Relaxed surfaces of Al2VLiN4 (Pmn21)

Miller indices refer to the conventional cell with roughly a = 6.3 Å, b = 5.5 Å, c = 5.0 Å. A slab's termination, or an adsorbate's site, needn't be the most stable one. Unless it was free, the lattice is the bulk crystal's, which may come from another functional.

A (110) slab (12 Al, 6 Li, 24 N and 6 V atoms), relaxed in r2SCAN:
48
Lattice="4.9819 0 0 0 8.3399 0 0 0 26.1727" pbc="T T F"
Li 2.457 7.751 7.3
N 0.492 7.826 7.41
N 3.085 5.925 7.746
Al 4.851 6.22 7.893
N 0.63 2.322 8.371
V 0.015 0.629 8.62
Al 2.399 2.274 8.646
N 3.169 0.653 8.755
N 0.672 5.209 9.154
V 2.483 5.319 9.233
N 3.127 3.635 9.55
Al 0.003 3.546 9.656
N 0.622 0.105 10.261
Al 2.495 8.227 10.351
N 2.916 6.435 10.637
Li 0.068 6.494 10.716
N 0.434 2.977 11.418
Li 2.563 2.962 11.451
Al 0.013 1.153 11.688
N 3.106 0.994 11.773
Al 2.498 5.874 12.378
N 0.616 5.778 12.54
V 0.005 4.112 12.79
N 3.196 4.213 12.916
N 0.705 0.372 13.257
V 2.496 0.473 13.383
N 3.107 7.147 13.633
Al 0.008 7.051 13.795
N 0.615 3.591 14.4
Al 2.504 3.432 14.485
Li 0.072 1.623 14.722
N 2.925 1.608 14.754
Li 2.558 6.431 15.457
N 0.425 6.49 15.535
Al 0.004 4.697 15.822
N 3.113 4.48 15.912
Al 2.494 1.039 16.517
N 0.636 0.95 16.622
V 4.974 7.606 16.939
N 3.163 7.716 17.019
N 0.678 3.932 17.418
Al 4.89 2.311 17.527
V 2.506 3.956 17.553
N 3.121 2.263 17.802
Al 2.36 6.705 18.28
N 0.594 7 18.426
N 2.983 5.099 18.763
Li 4.948 5.174 18.873

A (101) slab (12 Al, 6 Li, 24 N and 6 V atoms), relaxed in r2SCAN with the first 18 atoms held:
48
Lattice="5.4043 0 0 0 8.0726 0 0 0 26.3201" pbc="T T F"
Li 4.536 1.507 11.2
Li 0.868 5.543 11.2
N 1.104 1.112 11.703
N 4.3 5.149 11.703
Al 1.79 2.805 12.151
Al 3.614 6.841 12.151
N 3.573 2.534 12.71
N 1.831 6.571 12.71
V 0.949 0.007 13.112
V 4.456 4.044 13.112
N 0.828 3.779 13.449
N 4.576 7.816 13.449
Al 3.614 1.236 14.086
Al 1.79 5.272 14.086
N 1.831 0.758 14.482
N 3.573 4.794 14.482
Li 0.868 2.469 15.12
Li 4.536 6.505 15.12
Li 0.838 0.305 7.493
N 4.359 0.065 7.837
N 1.028 4.02 7.867
Al 3.616 1.466 8.689
Al 1.761 5.408 8.73
N 1.814 1.403 8.774
N 3.555 5.512 8.824
V 0.926 2.965 9.15
V 4.444 7.013 9.137
N 0.843 6.765 9.527
N 4.543 2.71 9.609
Al 1.753 0.18 10.187
Al 3.671 4.23 10.165
N 1.841 3.852 10.522
N 3.567 7.876 10.538
N 4.293 2.061 15.639
N 1.109 6.088 15.642
Al 3.624 3.748 16.046
Al 1.764 7.774 16.039
N 1.837 3.487 16.651
N 3.552 7.559 16.665
V 4.495 0.987 17.099
V 0.932 5.012 17.102
N 0.856 0.702 17.345
N 4.516 4.721 17.438
Al 2.021 2.013 17.688
Al 3.395 6.113 17.733
N 3.664 1.805 18.405
N 1.773 5.722 18.397
Li 4.267 3.513 18.932

A (230) slab (28 Al, 14 Li, 56 N and 14 V atoms), relaxed in r2SCAN:
112
Lattice="4.9819 0 0 0 21.9077 0 0 0 27.0952" pbc="T T F"
Li 2.476 4.974 7.324
N 3.114 3.104 7.353
N 0.509 5.059 7.456
Al 4.862 3.379 7.554
N 0.67 2.139 8.599
V 2.512 2.202 8.706
N 3.105 0.565 8.782
V 0.025 5.972 8.838
N 0.639 7.691 8.91
Li 2.461 13.245 8.86
N 3.179 5.976 8.974
N 3.091 11.374 8.97
N 0.492 13.302 8.994
Al 4.844 0.628 9.101
Al 2.407 7.587 9.168
Al 4.858 11.626 9.167
N 0.679 10.395 10.213
N 2.919 3.108 10.336
N 3.134 8.776 10.302
V 2.49 10.486 10.31
Li 2.476 21.462 10.34
Li 0.077 3.211 10.41
Al 2.504 4.913 10.39
N 0.632 5.173 10.366
Al 0.013 8.659 10.393
V 0.016 14.206 10.388
N 3.168 14.21 10.524
N 0.626 15.924 10.463
N 0.469 21.502 10.487
N 3.076 19.581 10.591
Al 2.396 15.823 10.717
Al 4.84 19.82 10.742
N 0.662 18.617 11.806
Al 2.53 2.284 11.944
N 2.921 11.329 11.902
Al 2.497 13.139 11.933
N 0.626 13.38 11.899
N 3.117 16.992 11.87
V 2.481 18.708 11.929
N 3.11 5.761 12.006
Al 0.02 5.943 11.953
N 0.439 7.789 12.034
Li 0.072 11.364 11.993
Al 4.977 16.877 11.959
V 0.019 0.489 12.089
N 0.63 2.147 12.117
Li 2.573 7.757 12.058
N 3.226 0.544 12.208
N 3.113 3.282 13.44
N 0.71 4.898 13.363
V 2.504 4.971 13.499
Al 2.502 10.442 13.502
N 3.113 13.967 13.546
Al 0.031 14.142 13.5
Li 0.072 19.545 13.539
N 2.905 19.544 13.522
N 0.622 21.561 13.549
Al 0.011 3.178 13.593
V 0.013 8.65 13.596
N 0.414 15.984 13.573
Li 2.563 15.983 13.556
Al 2.522 21.386 13.596
N 3.201 8.722 13.732
N 0.622 10.338 13.655
N 0.735 13.076 14.887
Li 0.082 5.863 15.038
N 3.121 11.473 14.978
V 2.51 13.131 15.006
Li 2.563 2.256 15.102
N 2.93 5.831 15.061
Al 2.511 7.677 15.142
N 0.619 7.859 15.089
Al 2.486 18.651 15.137
N 3.117 0.24 15.197
Al 0.006 0.481 15.162
N 0.43 2.291 15.193
Al 0.039 11.337 15.151
V 4.972 16.82 15.166
N 0.626 18.536 15.225
N 3.153 16.91 15.289
Al 2.349 15.708 16.353
Al 4.887 19.705 16.378
N 0.585 15.947 16.504
N 2.96 14.026 16.608
N 3.117 19.604 16.632
N 0.677 21.318 16.571
Al 2.504 4.961 16.702
N 3.123 8.448 16.729
Al 0.013 8.707 16.706
Li 2.568 10.409 16.685
V 2.507 21.322 16.707
V 4.981 3.134 16.785
N 0.643 4.844 16.793
N 0.428 10.512 16.759
Li 4.967 14.066 16.755
N 3.17 3.225 16.882
Al 2.367 1.994 17.929
Al 4.898 6.033 17.927
Al 2.354 12.992 17.994
N 2.983 0.318 18.101
N 0.6 2.247 18.125
N 0.688 7.644 18.121
Li 4.952 0.375 18.235
N 3.13 5.929 18.185
V 2.516 7.648 18.257
N 0.614 13.055 18.313
V 0.021 11.419 18.389
N 3.161 11.481 18.496
Al 2.371 10.241 19.542
N 3 8.561 19.639
N 0.623 10.516 19.743
Li 4.967 8.646 19.771

A (010) slab (8 Al, 4 Li, 16 N and 4 V atoms), relaxed in r2SCAN:
32
Lattice="4.9819 0 0 0 6.3519 0 0 0 23.6266" pbc="T T F"
N 3.1 1.725 7.327
N 3.1 4.626 7.327
Al 4.846 1.599 7.611
Al 4.846 4.753 7.611
N 0.657 3.176 7.946
Li 2.482 0 8.071
V 2.506 3.176 8.067
N 0.469 0 8.26
N 2.918 3.176 9.93
Li 0.068 3.176 10.029
V 0.026 0 10.093
N 3.234 0 10.234
Al 2.53 1.626 10.87
Al 2.53 4.725 10.87
N 0.637 1.432 10.951
N 0.637 4.92 10.951
N 3.128 1.744 12.676
N 3.128 4.608 12.676
Al 0.039 1.549 12.757
Al 0.039 4.802 12.757
N 0.743 3.176 13.393
V 2.517 3.176 13.533
Li 2.559 0 13.597
N 0.427 0 13.697
N 2.96 3.176 15.367
V 0.015 0 15.56
Li 4.973 3.176 15.556
N 3.148 0 15.681
Al 2.355 1.577 16.016
Al 2.355 4.775 16.016
N 0.609 1.451 16.3
N 0.609 4.901 16.3
